Relaxed surfaces of Sr2Nb5O9 (P4/mmm)

Miller indices refer to the conventional cell with roughly a = 4.1 Å, c = 12.0 Å. A slab's termination, or an adsorbate's site, needn't be the most stable one. Unless it was free, the lattice is the bulk crystal's, which may come from another functional.

A (001) slab with Nb2Sr2O8 beyond the crystal's formula (Nb12O26Sr6), relaxed in r2SCAN:
44
Lattice="4.1505 0 0 0 8.301 0 0 0 31.5225" pbc="T T F"
O 2.075 1.555 7.905
O 2.075 6.746 7.905
Sr 0 0 7.972
Nb 2.075 2.111 9.643
Nb 2.075 6.19 9.643
O 2.075 4.15 9.703
O 0 2.022 9.804
O 0 6.279 9.804
O 2.075 0 10.089
Sr 0 4.15 11.581
Sr 0 0 11.672
O 2.075 2.204 11.694
O 2.075 6.097 11.694
O 2.075 0 13.62
O 0 2.069 13.633
O 0 6.232 13.633
Nb 2.075 2.085 13.723
O 2.075 4.15 13.656
Nb 2.075 6.216 13.723
O 0 0 15.761
Nb 2.075 0 15.761
Nb 0 2.076 15.761
O 0 4.15 15.761
Nb 2.075 4.15 15.761
Nb 0 6.225 15.761
Nb 2.075 2.085 17.8
Nb 2.075 6.216 17.8
O 2.075 0 17.903
O 0 2.069 17.889
O 2.075 4.15 17.866
O 0 6.232 17.889
O 2.075 2.204 19.829
O 2.075 6.097 19.829
Sr 0 0 19.851
Sr 0 4.15 19.942
O 2.075 0 21.433
O 0 2.022 21.718
O 0 6.279 21.718
O 2.075 4.15 21.819
Nb 2.075 2.111 21.88
Nb 2.075 6.19 21.88
Sr 0 0 23.551
O 2.075 1.555 23.618
O 2.075 6.746 23.618

A (001) slab with Nb4O5 beyond the crystal's formula (Nb9O14Sr2), relaxed in r2SCAN:
25
Lattice="4.1505 0 0 0 4.1505 0 0 0 31.7099" pbc="T T F"
O 2.075 0 7.753
O 0 2.075 7.753
Nb 2.075 2.075 7.848
Nb 2.075 0 9.807
Nb 0 2.075 9.807
O 0 0 9.88
Nb 2.075 2.075 11.828
O 2.075 0 11.978
O 0 2.075 11.978
Sr 0 0 13.795
O 2.075 2.075 13.914
O 2.075 0 15.855
O 0 2.075 15.855
Nb 2.075 2.075 15.855
O 2.075 2.075 17.796
Sr 0 0 17.915
O 2.075 0 19.732
O 0 2.075 19.732
Nb 2.075 2.075 19.882
O 0 0 21.83
Nb 2.075 0 21.903
Nb 0 2.075 21.903
Nb 2.075 2.075 23.861
O 2.075 0 23.956
O 0 2.075 23.956

A (001) slab with Nb3O5 beyond the crystal's formula (Nb18O32Sr6), relaxed in r2SCAN:
56
Lattice="4.1505 0 0 0 8.301 0 0 0 35.594" pbc="T T F"
O 2.075 1.593 7.695
O 2.075 6.708 7.695
Sr 0 0 7.856
Nb 2.075 2.143 9.448
Nb 2.075 6.158 9.448
O 0 2.051 9.653
O 2.075 4.15 9.676
O 0 6.25 9.653
O 2.075 0 9.769
O 0 0 11.733
O 0 4.15 11.731
Nb 2.075 0 11.771
Nb 0 2.073 11.782
Nb 2.075 4.15 11.836
Nb 0 6.228 11.782
Nb 2.075 2.071 13.749
Nb 2.075 6.23 13.749
O 2.075 0 13.95
O 0 2.076 13.931
O 0 6.225 13.931
O 2.075 4.15 13.956
Sr 0 0 15.761
Sr 0 4.15 15.771
O 2.075 2.071 15.864
O 2.075 6.23 15.864
O 2.075 0 17.797
O 0 2.077 17.797
Nb 2.075 2.074 17.797
O 2.075 4.15 17.797
O 0 6.224 17.797
Nb 2.075 6.227 17.797
O 2.075 2.071 19.73
O 2.075 6.23 19.73
Sr 0 0 19.833
Sr 0 4.15 19.823
O 2.075 0 21.644
O 2.075 4.15 21.638
O 0 2.076 21.663
O 0 6.225 21.663
Nb 2.075 2.071 21.845
Nb 2.075 6.23 21.845
Nb 2.075 0 23.823
Nb 0 2.073 23.812
Nb 2.075 4.15 23.758
Nb 0 6.228 23.812
O 0 0 23.861
O 0 4.15 23.863
O 2.075 0 25.825
O 0 2.051 25.941
O 2.075 4.15 25.918
O 0 6.25 25.941
Nb 2.075 2.143 26.146
Nb 2.075 6.158 26.146
Sr 0 0 27.738
O 2.075 1.593 27.899
O 2.075 6.708 27.899
